Relaxed structures from a DFT study of O on Se's site in free-standing monolayer MoSSe (Janus 2H)

They can include metastable forms and reference structures, such as a clean host or a free molecule. Learned potentials proposed many of the starting structures, and made any amorphous part.

A slab (Mo36OS36Se35), relaxed in rev-vdW-DF2:
108
Lattice="19.416 0 0 -9.708 16.8147 0 0 0 19" pbc="T T F"
Se 11.334 4.666 7.749
Se 6.463 7.468 7.75
Se 9.707 7.473 7.743
Se 12.951 7.469 7.749
Se 8.09 10.285 7.749
Se 11.325 10.286 7.749
Se 3.139 1.873 7.826
Se 6.439 1.869 7.771
Se 9.707 1.868 7.756
Se 12.977 1.869 7.767
Se 16.28 1.874 7.823
Se -1.573 4.584 7.823
Se 1.573 4.583 7.825
Se 4.829 4.656 7.771
Se 8.081 4.666 7.75
Se 14.587 4.657 7.768
Se -3.221 7.445 7.767
Se 0 7.433 7.786
Se 3.22 7.444 7.769
Se -4.854 10.277 7.756
Se -1.618 10.264 7.763
Se 1.616 10.264 7.763
Se 4.853 10.276 7.755
Se -6.489 13.107 7.77
Se -3.247 13.086 7.765
Se -0.001 13.079 7.761
Se 3.246 13.085 7.762
Se 6.49 13.107 7.767
Se 9.708 13.108 7.769
Se -4.889 15.901 7.789
Se -1.63 15.886 7.765
Se 1.628 15.886 7.763
Se 4.89 15.901 7.785
Se -8.141 15.963 7.826
Se 8.147 15.964 7.823
O 0.001 1.869 8.519
Mo 3.219 0.011 9.527
Mo 6.461 0.004 9.479
Mo 9.708 0.002 9.464
Mo 12.955 0.004 9.475
Mo 16.199 0.011 9.522
Mo 4.83 2.805 9.49
Mo 8.082 2.803 9.461
Mo 11.334 2.802 9.459
Mo 14.588 2.803 9.485
Mo -3.225 5.583 9.485
Mo -0.001 5.585 9.524
Mo 3.224 5.583 9.488
Mo 6.466 5.602 9.461
Mo 9.708 5.604 9.451
Mo 12.95 5.601 9.459
Mo -4.851 8.401 9.459
Mo -1.616 8.397 9.476
Mo 1.615 8.397 9.477
Mo 4.849 8.401 9.46
Mo 8.089 8.408 9.451
Mo 11.326 8.408 9.45
Mo -6.476 11.217 9.46
Mo -3.238 11.209 9.464
Mo -0.001 11.207 9.466
Mo 3.238 11.209 9.463
Mo 6.476 11.217 9.459
Mo 9.707 11.217 9.46
Mo -4.863 14.02 9.479
Mo -1.621 14.014 9.467
Mo 1.621 14.014 9.465
Mo 4.863 14.02 9.475
Mo 8.104 14.034 9.487
Mo 11.312 14.033 9.489
Mo 0.002 0.107 9.586
Mo 1.527 2.75 9.586
Mo -1.526 2.751 9.586
S 6.47 1.875 11.007
S 9.709 1.873 10.992
S 12.948 1.874 11.003
S 4.859 4.675 11.014
S 8.091 4.673 10.99
S 11.325 4.673 10.988
S 14.557 4.674 11.01
S -3.241 7.467 11.004
S -0.001 7.48 11.026
S 3.239 7.469 11.005
S 6.474 7.474 10.989
S 9.708 7.473 10.983
S 12.941 7.473 10.988
S -4.859 10.273 10.992
S -1.621 10.275 11
S 1.62 10.276 10.999
S 4.858 10.274 10.991
S 8.09 10.274 10.989
S 11.324 10.273 10.989
S -6.479 13.077 11.007
S -3.237 13.076 11.001
S 0.001 13.078 10.997
S 3.238 13.077 10.998
S 6.479 13.078 11.004
S 9.707 13.072 11.013
S -4.848 15.878 11.028
S -1.616 15.883 11.001
S 1.618 15.883 10.999
S 4.85 15.878 11.024
S 3.233 1.882 11.059
S 16.183 1.88 11.056
S -1.629 4.663 11.057
S 1.626 4.662 11.058
S -8.102 15.877 11.058
S 8.104 15.878 11.056
S 0.001 1.868 11.257
